Relaxed structures: amorphous Hf0.8Y0.2O1.63N0.18 on GaN

The learned potential PET-MAD made the insulator by melting and quenching. DFT then relaxed each cell, the stacks only partly.

A periodic stack with two interfaces, and hydrogen caps where the channel is cut (Ga120H18Hf32N128O73Y8), relaxed in r2SCAN:
379
Lattice="9.5674 5.5237 0 -9.5674 5.5237 0 0 0 46.5464" pbc="T T T"
Ga -1.578 2.735 -0.004
Ga 1.584 2.721 0.043
Ga -9.537 5.51 0.02
Ga -6.359 5.483 0.014
Ga -4.781 8.27 0.003
Ga 1.642 8.268 0.013
Ga 4.815 8.264 0.014
Ga 6.394 5.507 0.073
Ga -1.555 8.256 0.063
N -4.735 4.581 0.633
N -1.548 4.587 0.649
N 1.615 4.583 0.6
N -6.361 7.338 0.618
N 0.038 7.337 0.624
N 3.216 7.313 0.605
N -3.177 7.36 0.621
N -1.575 10.103 0.649
N 0.019 1.806 0.674
N 4.786 4.573 0.654
N 6.387 7.346 0.658
N 1.617 10.095 0.673
Ga -3.188 1.843 2.6
Ga 0 1.837 2.604
Ga -4.775 4.599 2.587
Ga -1.585 4.601 2.586
Ga 1.599 4.607 2.567
Ga 4.775 4.601 2.591
Ga -6.376 7.361 2.588
Ga -3.192 7.365 2.589
Ga 0.009 7.358 2.59
Ga 3.193 7.352 2.57
Ga -1.591 10.127 2.602
Ga 1.596 10.122 2.602
N 0 0 3.237
N -4.784 2.762 3.237
N -1.595 2.762 3.237
N 1.595 2.762 3.237
N 4.784 2.762 3.237
N -6.378 5.524 3.237
N -3.189 5.524 3.237
N 0 5.524 3.237
N 3.189 5.524 3.237
N 6.378 5.524 3.237
N -1.595 8.286 3.237
N 1.595 8.286 3.237
Ga 0 0 5.194
Ga -4.784 2.762 5.194
Ga -1.595 2.762 5.194
Ga 1.595 2.762 5.194
Ga 4.784 2.762 5.194
Ga -6.378 5.524 5.194
Ga -3.189 5.524 5.194
Ga 0 5.524 5.194
Ga 3.189 5.524 5.194
Ga 6.378 5.524 5.194
Ga -1.595 8.286 5.194
Ga 1.595 8.286 5.194
N -3.189 1.841 5.835
N 0 1.841 5.835
N 3.189 1.841 5.835
N -7.973 4.603 5.835
N -4.784 4.603 5.835
N -1.595 4.603 5.835
N 1.595 4.603 5.835
N 4.784 4.603 5.835
N 7.973 4.603 5.835
N -3.189 7.365 5.835
N 0 7.365 5.835
N 3.189 7.365 5.835
Ga -3.189 1.841 7.792
Ga 0 1.841 7.792
Ga 3.189 1.841 7.792
Ga -7.973 4.603 7.792
Ga -4.784 4.603 7.792
Ga -1.595 4.603 7.792
Ga 1.595 4.603 7.792
Ga 4.784 4.603 7.792
Ga 7.973 4.603 7.792
Ga -3.189 7.365 7.792
Ga 0 7.365 7.792
Ga 3.189 7.365 7.792
N 0 0 8.432
N -4.784 2.762 8.432
N -1.595 2.762 8.432
N 1.595 2.762 8.432
N 4.784 2.762 8.432
N -6.378 5.524 8.432
N -3.189 5.524 8.432
N 0 5.524 8.432
N 3.189 5.524 8.432
N 6.378 5.524 8.432
N -1.595 8.286 8.432
N 1.595 8.286 8.432
Ga 0 0 10.389
Ga -4.784 2.762 10.389
Ga -1.595 2.762 10.389
Ga 1.595 2.762 10.389
Ga 4.784 2.762 10.389
Ga -6.378 5.524 10.389
Ga -3.189 5.524 10.389
Ga 0 5.524 10.389
Ga 3.189 5.524 10.389
Ga 6.378 5.524 10.389
Ga -1.595 8.286 10.389
Ga 1.595 8.286 10.389
N -3.189 1.841 11.029
N 0 1.841 11.029
N 3.189 1.841 11.029
N -7.973 4.603 11.029
N -4.784 4.603 11.029
N -1.595 4.603 11.029
N 1.595 4.603 11.029
N 4.784 4.603 11.029
N 7.973 4.603 11.029
N -3.189 7.365 11.029
N 0 7.365 11.029
N 3.189 7.365 11.029
H -3.189 1.841 12.049
H 0 1.841 12.049
H 3.189 1.841 12.049
H -7.973 4.603 12.049
H -1.595 4.603 12.049
H 4.784 4.603 12.049
H -3.189 7.365 12.049
H 0 7.365 12.049
H 3.189 7.365 12.049
H -3.189 1.841 16.009
H 0 1.841 16.009
H 3.189 1.841 16.009
H -7.973 4.603 16.009
H -1.595 4.603 16.009
H 4.784 4.603 16.009
H -3.189 7.365 16.009
H 0 7.365 16.009
H 3.189 7.365 16.009
N -3.189 1.841 17.029
N 0 1.841 17.029
N 3.189 1.841 17.029
N -7.973 4.603 17.029
N -4.784 4.603 17.029
N -1.595 4.603 17.029
N 1.595 4.603 17.029
N 4.784 4.603 17.029
N 7.973 4.603 17.029
N -3.189 7.365 17.029
N 0 7.365 17.029
N 3.189 7.365 17.029
Ga 0 0 17.669
Ga -4.784 2.762 17.669
Ga -1.595 2.762 17.669
Ga 1.595 2.762 17.669
Ga 4.784 2.762 17.669
Ga -6.378 5.524 17.669
Ga -3.189 5.524 17.669
Ga 0 5.524 17.669
Ga 3.189 5.524 17.669
Ga 6.378 5.524 17.669
Ga -1.595 8.286 17.669
Ga 1.595 8.286 17.669
N 0 0 19.626
N -4.784 2.762 19.626
N -1.595 2.762 19.626
N 1.595 2.762 19.626
N 4.784 2.762 19.626
N -6.378 5.524 19.626
N -3.189 5.524 19.626
N 0 5.524 19.626
N 3.189 5.524 19.626
N 6.378 5.524 19.626
N -1.595 8.286 19.626
N 1.595 8.286 19.626
Ga -3.189 1.841 20.266
Ga 0 1.841 20.266
Ga 3.189 1.841 20.266
Ga -7.973 4.603 20.266
Ga -4.784 4.603 20.266
Ga -1.595 4.603 20.266
Ga 1.595 4.603 20.266
Ga 4.784 4.603 20.266
Ga 7.973 4.603 20.266
Ga -3.189 7.365 20.266
Ga 0 7.365 20.266
Ga 3.189 7.365 20.266
N -3.189 1.841 22.223
N 0 1.841 22.223
N 3.189 1.841 22.223
N -7.973 4.603 22.223
N -4.784 4.603 22.223
N -1.595 4.603 22.223
N 1.595 4.603 22.223
N 4.784 4.603 22.223
N 7.973 4.603 22.223
N -3.189 7.365 22.223
N 0 7.365 22.223
N 3.189 7.365 22.223
Ga 0 0 22.863
Ga -4.784 2.762 22.863
Ga -1.595 2.762 22.863
Ga 1.595 2.762 22.863
Ga 4.784 2.762 22.863
Ga -6.378 5.524 22.863
Ga -3.189 5.524 22.863
Ga 0 5.524 22.863
Ga 3.189 5.524 22.863
Ga 6.378 5.524 22.863
Ga -1.595 8.286 22.863
Ga 1.595 8.286 22.863
N 0 0 24.82
N -4.784 2.762 24.82
N -1.595 2.762 24.82
N 1.595 2.762 24.82
N 4.784 2.762 24.82
N -6.378 5.524 24.82
N -3.189 5.524 24.82
N 0 5.524 24.82
N 3.189 5.524 24.82
N 6.378 5.524 24.82
N -1.595 8.286 24.82
N 1.595 8.286 24.82
Ga -3.197 1.868 25.426
Ga 4.758 4.605 25.443
Ga -1.576 10.119 25.426
Ga 0.012 1.843 25.478
Ga 3.173 1.844 25.475
Ga -7.969 4.6 25.5
Ga -4.791 4.604 25.478
Ga -1.587 4.617 25.462
Ga 1.589 4.608 25.503
Ga -3.191 7.366 25.469
Ga 0 7.364 25.498
Ga 3.181 7.364 25.485
N -1.575 10.133 27.349
N -3.217 1.915 27.367
N 0.007 1.863 27.437
N 3.135 1.881 27.419
N -4.813 4.622 27.421
N -1.595 4.649 27.401
N 4.732 4.64 27.392
N -3.22 7.385 27.439
N 3.154 7.381 27.426
N -7.971 4.618 27.471
N 1.568 4.645 27.453
N -0.033 7.395 27.461
Ga 6.371 5.567 27.775
Ga -1.598 2.81 27.948
Ga 4.723 2.784 27.994
Ga -3.214 5.527 28.032
Ga -1.621 8.32 28.049
Ga 0.003 0.007 28.074
Ga -6.388 5.572 28.108
Ga 3.148 5.564 28.129
Ga 1.572 8.3 28.14
Ga 4.736 8.303 28.08
Ga 1.569 2.823 28.157
Ga -0.017 5.563 28.176
O 6.519 5.594 29.593
O -1.585 2.788 29.839
O 4.708 2.983 29.852
O -3.165 5.284 29.869
O 9.417 5.596 29.921
O -6.199 5.809 29.906
O 4.49 8.285 29.912
O 1.664 3.043 30.003
O 2.982 5.711 29.999
O 1.487 8.17 29.973
O -1.808 8.477 29.953
N -0.107 5.54 30.071
Hf -1.607 1.014 30.712
Hf 6.195 3.92 30.672
Hf -1.666 4.604 30.987
Y -4.877 4.603 31.177
Hf 1.48 4.779 31.245
Hf 3.045 7.453 31.166
Y 3.115 1.952 31.298
Y -0.202 7.653 31.4
O 6.326 5.67 31.968
O 2.778 9.339 32.111
O -3.087 3.47 32.187
O 3.141 4.026 32.305
N 1.579 6.558 32.327
O -0.09 3.935 32.538
N -1.803 6.168 32.461
O -4.967 6.32 32.523
O -3.742 8.843 32.529
O -1.171 1.353 32.62
O 1.645 1.211 32.895
O 4.41 6.965 32.88
O -0.227 9.237 33.166
Hf -3.049 1.816 33.321
Hf -8.1 4.723 33.319
Hf 4.597 4.858 33.329
Hf -3.353 7.04 33.407
Hf 0.212 2.123 34.075
Hf -1.267 4.903 34.096
O -1.737 2.905 34.556
Y 2.068 6.992 34.551
O 6.514 5.574 34.669
O -3.051 5.632 34.84
O 2.181 9.213 34.847
O 0.206 0.244 34.933
O 4.348 3.411 34.887
O -2.423 8.219 34.933
O 0.168 5.872 34.997
O 3.817 5.806 35.108
Hf -1.321 9.834 35.226
N 1.008 3.353 35.541
Hf 2.872 2.859 36.292
Hf 5.266 4.943 36.262
O -6.588 6.479 36.511
Y -3.289 6.933 36.653
Y -7.608 4.612 36.767
O -0.069 9.213 36.761
Hf 0.573 5.026 36.935
O 1.793 6.623 36.931
O 7.187 4.564 37.022
O -1.257 6.024 37.168
O 4.831 3.158 37.302
O 3.66 8.833 37.441
O 2.24 4.051 37.875
O -3.603 5.389 38.105
N 4.779 5.738 38.096
Hf 3.184 6.931 38.342
Hf -0.976 9.259 38.589
O -2.715 7.942 38.808
Hf -4.949 4.212 38.959
Hf 5.422 4.029 39.054
O -0.065 4.67 39.078
Hf -1.638 5.967 39.124
O -0.328 7.529 39.544
N 0.689 9.977 39.607
O -3.634 3.029 39.847
O 7.21 4.909 39.755
O 3.126 8.412 39.838
O 1.291 2.166 39.853
O -6.089 5.645 39.875
O 2.066 6.173 39.881
Hf 1.839 4.058 39.98
O 4.005 3.364 40.225
O -2.98 5.533 40.605
Hf 1.323 8.145 40.625
Hf -7.994 6.002 40.738
Y -4.747 6.812 41.175
Hf 7.489 5.758 41.506
Hf -3.183 3.739 41.601
O -0.276 1.033 41.781
N 1.726 4.276 42.239
O 1.682 9.692 42.234
O -3.087 1.797 42.341
O -4.823 4.54 42.286
O 5.57 4.827 42.314
O -6.641 7.082 42.269
O -1.44 4.426 42.439
O 0.246 7.323 42.416
O -1.469 9.728 42.531
O 3.242 7.267 42.575
O -3.054 7.41 42.569
Y -0.189 2.756 43.267
Hf 1.717 6.034 43.3
Hf -1.597 6.186 43.434
Hf 2.994 3.171 43.5
Hf -6.185 3.775 43.54
Hf 4.878 6.394 43.556
Hf 0.179 9.278 43.635
Hf -3.128 9.086 43.665
N 3.271 5.293 44.49
O 4.769 2.835 44.634
O 0.105 5.637 44.605
O 1.58 2.666 44.714
O 4.708 8.126 44.676
O -1.452 8.235 44.678
O 1.678 8.264 44.662
O -1.51 2.612 44.778
O -6.314 5.211 44.773
O 6.243 5.362 44.775
O -2.82 5.621 44.758
O 0.088 10.819 44.756
Ga 3.222 5.461 46.418
Ga -3.141 5.495 46.54
Ga 0.022 5.492 46.503

A periodic stack with two interfaces, and hydrogen caps where the channel is cut (Ga120H18Hf32N128O73Y8), relaxed in r2SCAN:
379
Lattice="9.5674 5.5237 0 -9.5674 5.5237 0 0 0 46.6008" pbc="T T T"
Ga -1.612 8.321 0.035
Ga 1.575 8.28 0.012
Ga -4.87 2.822 0.073
Ga 6.327 5.577 0.056
Ga -0.008 5.554 0.152
Ga -0.016 0.034 0.284
N -0.033 1.911 0.513
N -3.237 1.904 0.636
N 3.178 1.899 0.639
N -7.963 4.637 0.581
N -1.625 4.611 0.642
N -3.211 7.406 0.617
N 1.603 4.644 0.678
N 4.745 4.638 0.655
N 7.957 4.64 0.683
N -4.815 4.654 0.673
N -0.033 7.416 0.697
N 3.151 7.374 0.679
Ga -3.193 1.856 2.584
Ga -0.004 1.88 2.576
Ga 3.193 1.85 2.568
Ga -7.948 4.599 2.592
Ga -4.787 4.614 2.592
Ga -1.608 4.601 2.584
Ga 1.607 4.609 2.6
Ga 4.769 4.601 2.586
Ga 7.959 4.597 2.637
Ga -3.199 7.367 2.572
Ga -0.004 7.374 2.62
Ga 3.187 7.356 2.605
N 0 0 3.237
N -4.784 2.762 3.237
N -1.595 2.762 3.237
N 1.595 2.762 3.237
N 4.784 2.762 3.237
N -6.378 5.524 3.237
N -3.189 5.524 3.237
N 0 5.524 3.237
N 3.189 5.524 3.237
N 6.378 5.524 3.237
N -1.595 8.286 3.237
N 1.595 8.286 3.237
Ga 0 0 5.194
Ga -4.784 2.762 5.194
Ga -1.595 2.762 5.194
Ga 1.595 2.762 5.194
Ga 4.784 2.762 5.194
Ga -6.378 5.524 5.194
Ga -3.189 5.524 5.194
Ga 0 5.524 5.194
Ga 3.189 5.524 5.194
Ga 6.378 5.524 5.194
Ga -1.595 8.286 5.194
Ga 1.595 8.286 5.194
N -3.189 1.841 5.835
N 0 1.841 5.835
N 3.189 1.841 5.835
N -7.973 4.603 5.835
N -4.784 4.603 5.835
N -1.595 4.603 5.835
N 1.595 4.603 5.835
N 4.784 4.603 5.835
N 7.973 4.603 5.835
N -3.189 7.365 5.835
N 0 7.365 5.835
N 3.189 7.365 5.835
Ga -3.189 1.841 7.792
Ga 0 1.841 7.792
Ga 3.189 1.841 7.792
Ga -7.973 4.603 7.792
Ga -4.784 4.603 7.792
Ga -1.595 4.603 7.792
Ga 1.595 4.603 7.792
Ga 4.784 4.603 7.792
Ga 7.973 4.603 7.792
Ga -3.189 7.365 7.792
Ga 0 7.365 7.792
Ga 3.189 7.365 7.792
N 0 0 8.432
N -4.784 2.762 8.432
N -1.595 2.762 8.432
N 1.595 2.762 8.432
N 4.784 2.762 8.432
N -6.378 5.524 8.432
N -3.189 5.524 8.432
N 0 5.524 8.432
N 3.189 5.524 8.432
N 6.378 5.524 8.432
N -1.595 8.286 8.432
N 1.595 8.286 8.432
Ga 0 0 10.389
Ga -4.784 2.762 10.389
Ga -1.595 2.762 10.389
Ga 1.595 2.762 10.389
Ga 4.784 2.762 10.389
Ga -6.378 5.524 10.389
Ga -3.189 5.524 10.389
Ga 0 5.524 10.389
Ga 3.189 5.524 10.389
Ga 6.378 5.524 10.389
Ga -1.595 8.286 10.389
Ga 1.595 8.286 10.389
N -3.189 1.841 11.029
N 0 1.841 11.029
N 3.189 1.841 11.029
N -7.973 4.603 11.029
N -4.784 4.603 11.029
N -1.595 4.603 11.029
N 1.595 4.603 11.029
N 4.784 4.603 11.029
N 7.973 4.603 11.029
N -3.189 7.365 11.029
N 0 7.365 11.029
N 3.189 7.365 11.029
H -3.189 1.841 12.049
H 0 1.841 12.049
H 3.189 1.841 12.049
H -7.973 4.603 12.049
H -1.595 4.603 12.049
H 4.784 4.603 12.049
H -3.189 7.365 12.049
H 0 7.365 12.049
H 3.189 7.365 12.049
H -3.189 1.841 16.009
H 0 1.841 16.009
H 3.189 1.841 16.009
H -7.973 4.603 16.009
H -1.595 4.603 16.009
H 4.784 4.603 16.009
H -3.189 7.365 16.009
H 0 7.365 16.009
H 3.189 7.365 16.009
N -3.189 1.841 17.029
N 0 1.841 17.029
N 3.189 1.841 17.029
N -7.973 4.603 17.029
N -4.784 4.603 17.029
N -1.595 4.603 17.029
N 1.595 4.603 17.029
N 4.784 4.603 17.029
N 7.973 4.603 17.029
N -3.189 7.365 17.029
N 0 7.365 17.029
N 3.189 7.365 17.029
Ga 0 0 17.669
Ga -4.784 2.762 17.669
Ga -1.595 2.762 17.669
Ga 1.595 2.762 17.669
Ga 4.784 2.762 17.669
Ga -6.378 5.524 17.669
Ga -3.189 5.524 17.669
Ga 0 5.524 17.669
Ga 3.189 5.524 17.669
Ga 6.378 5.524 17.669
Ga -1.595 8.286 17.669
Ga 1.595 8.286 17.669
N 0 0 19.626
N -4.784 2.762 19.626
N -1.595 2.762 19.626
N 1.595 2.762 19.626
N 4.784 2.762 19.626
N -6.378 5.524 19.626
N -3.189 5.524 19.626
N 0 5.524 19.626
N 3.189 5.524 19.626
N 6.378 5.524 19.626
N -1.595 8.286 19.626
N 1.595 8.286 19.626
Ga -3.189 1.841 20.266
Ga 0 1.841 20.266
Ga 3.189 1.841 20.266
Ga -7.973 4.603 20.266
Ga -4.784 4.603 20.266
Ga -1.595 4.603 20.266
Ga 1.595 4.603 20.266
Ga 4.784 4.603 20.266
Ga 7.973 4.603 20.266
Ga -3.189 7.365 20.266
Ga 0 7.365 20.266
Ga 3.189 7.365 20.266
N -3.189 1.841 22.223
N 0 1.841 22.223
N 3.189 1.841 22.223
N -7.973 4.603 22.223
N -4.784 4.603 22.223
N -1.595 4.603 22.223
N 1.595 4.603 22.223
N 4.784 4.603 22.223
N 7.973 4.603 22.223
N -3.189 7.365 22.223
N 0 7.365 22.223
N 3.189 7.365 22.223
Ga 0 0 22.863
Ga -4.784 2.762 22.863
Ga -1.595 2.762 22.863
Ga 1.595 2.762 22.863
Ga 4.784 2.762 22.863
Ga -6.378 5.524 22.863
Ga -3.189 5.524 22.863
Ga 0 5.524 22.863
Ga 3.189 5.524 22.863
Ga 6.378 5.524 22.863
Ga -1.595 8.286 22.863
Ga 1.595 8.286 22.863
N 0 0 24.82
N -4.784 2.762 24.82
N -1.595 2.762 24.82
N 1.595 2.762 24.82
N 4.784 2.762 24.82
N -6.378 5.524 24.82
N -3.189 5.524 24.82
N 0 5.524 24.82
N 3.189 5.524 24.82
N 6.378 5.524 24.82
N -1.595 8.286 24.82
N 1.595 8.286 24.82
Ga -3.182 1.841 25.446
Ga 0.004 1.829 25.446
Ga 3.186 7.363 25.441
Ga -7.968 4.605 25.478
Ga -4.788 4.614 25.455
Ga -1.586 4.612 25.486
Ga 1.582 4.598 25.46
Ga 4.792 4.586 25.456
Ga -6.364 7.357 25.488
Ga -3.19 7.363 25.477
Ga -0.001 7.354 25.492
Ga -1.585 10.117 25.467
N -3.158 1.837 27.398
N 0.017 1.773 27.387
N 1.594 4.549 27.394
N 4.824 4.544 27.392
N -4.792 4.59 27.401
N -1.561 4.595 27.448
N -6.339 7.314 27.432
N -3.164 7.309 27.41
N 0.019 7.321 27.447
N 3.202 7.329 27.393
N -1.566 10.076 27.418
N 1.608 10.103 27.432
Ga 3.21 5.449 27.919
Ga 4.794 8.276 27.929
Ga 1.613 2.7 27.986
Ga -1.526 2.752 27.989
Ga -3.184 5.474 28.04
Ga 6.397 5.485 27.991
Ga 1.598 8.254 28.034
Ga -6.374 5.494 28.131
Ga -1.584 8.224 28.067
Ga 0.01 10.995 28.067
Ga 0.049 5.489 28.215
Ga -4.733 8.226 28.175
O 1.584 2.491 29.813
O -4.726 2.754 29.838
O 3.253 5.438 29.767
O 6.606 5.672 29.799
O -1.364 2.633 29.85
O -3.39 5.376 29.909
O -1.724 8.197 29.912
O 1.794 8.267 29.879
O -6.403 5.177 29.985
O 0.216 5.436 29.995
N -4.657 8.125 30.032
O 0.083 10.893 29.982
Hf -2.995 1.928 30.804
Hf 3.23 7.117 30.801
Y 3.198 3.54 30.952
Hf -3.149 7.17 30.997
Hf 0.207 1.852 31.144
Hf -4.83 4.582 31.183
Hf 1.521 9.949 31.238
Y -1.747 9.994 31.226
O 4.972 6.454 31.797
O -1.652 1.071 32.04
Y 0.294 5.449 32.072
O -8.081 6.207 32.138
O 3.151 8.958 32.1
O -3.459 3.38 32.217
O 0.8 3.329 32.319
O 2.229 6.436 32.318
O 0.068 9.005 32.314
O -4.363 6.071 32.361
O -1.628 6.286 32.425
O -2.894 8.594 32.519
O 3.637 3.325 33.012
Hf 5.528 6.516 33.711
Hf -1.146 7.867 33.839
Y -2.812 4.864 33.902
Hf 2.21 7.835 33.982
Y 1.895 2.403 34.141
Hf -4.396 8.241 34.153
O 5.804 4.74 34.359
N 0.489 6.849 34.502
O 3.955 7.111 34.713
O -5.825 6.85 34.79
N -2.798 6.987 34.846
O 0.331 1.12 34.865
O -0.929 4.29 34.865
N 2.135 9.626 34.856
O -1.216 9.523 35.026
O -2.798 1.686 35.072
O -4.325 4.062 35.264
O 1.805 3.942 35.77
Hf 0.515 10.435 35.835
Hf -6.007 5.192 35.91
Y -0.939 2.374 36.16
O 5.132 3.197 36.218
Hf 0.286 5.345 36.202
Hf 6.833 4.845 36.315
Hf 5.286 7.91 36.508
Hf -3.093 7.167 36.823
O 5.183 5.881 36.973
O 8.481 5.782 37.065
N -7.573 5.788 37.155
O 2.007 6.259 37.172
Y 3.37 4.484 37.33
O -1.176 6.538 37.286
O -4.563 5.931 37.386
O -5.704 3.416 37.504
O -2.708 2.722 37.56
O -0.386 3.931 37.573
O -2.297 8.892 37.566
O 0.718 8.902 37.649
Hf 2.388 7.755 38.478
Hf -0.845 7.956 38.794
Hf -8.471 5.172 38.868
Hf -5.136 5.133 39.135
Hf -1.753 3.526 39.238
O 2.852 3.76 39.359
O 3.758 6.73 39.486
O -6.919 4.179 39.642
O -3.397 4.518 39.633
O 0.817 7.08 39.656
O -0.592 9.757 39.703
O -2.525 7.484 39.788
O -5.384 6.938 39.959
N 0.621 1.128 40.247
O -0.345 4.492 40.194
O 6.249 4.753 40.27
O -2.309 1.911 40.38
Hf 2.231 2.387 40.636
Hf 8.245 5.748 40.746
Hf -3.946 8.296 40.823
Hf 4.856 6.137 41.022
Hf 0.975 5.603 41.134
O 3.05 5.728 42.024
N 1.523 3.708 42.076
O 3.699 2.198 42.253
O 5.076 4.427 42.405
O 1.32 7.455 42.411
N 4.921 7.571 42.444
O -4.479 4.913 42.465
O -0.514 5.694 42.504
O 8.066 5.01 42.552
O -3.126 7.713 42.557
Hf 3.195 3.932 43.316
Hf 3.109 7.277 43.467
Hf -3.771 3.467 43.573
Y -0.091 3.803 43.617
Hf 6.696 4.075 43.619
Hf -4.716 6.509 43.581
Hf -0.132 7.22 43.774
O -1.934 2.963 44.588
O 4.846 2.951 44.691
O 1.729 3.186 44.73
O 3.226 5.63 44.683
O -6.201 5.919 44.743
O -3.364 5.453 44.766
O 1.512 8.004 44.811
O -1.502 8.415 44.767
O 6.455 5.497 44.893
O 0.001 5.611 44.934
O 4.365 8.463 44.851
Ga -1.706 2.812 46.466
Ga 1.645 2.839 46.53
Ga 4.763 2.821 46.544
Ga -6.35 5.602 46.5
Ga -3.214 5.548 46.578
Ga 3.172 5.561 46.56
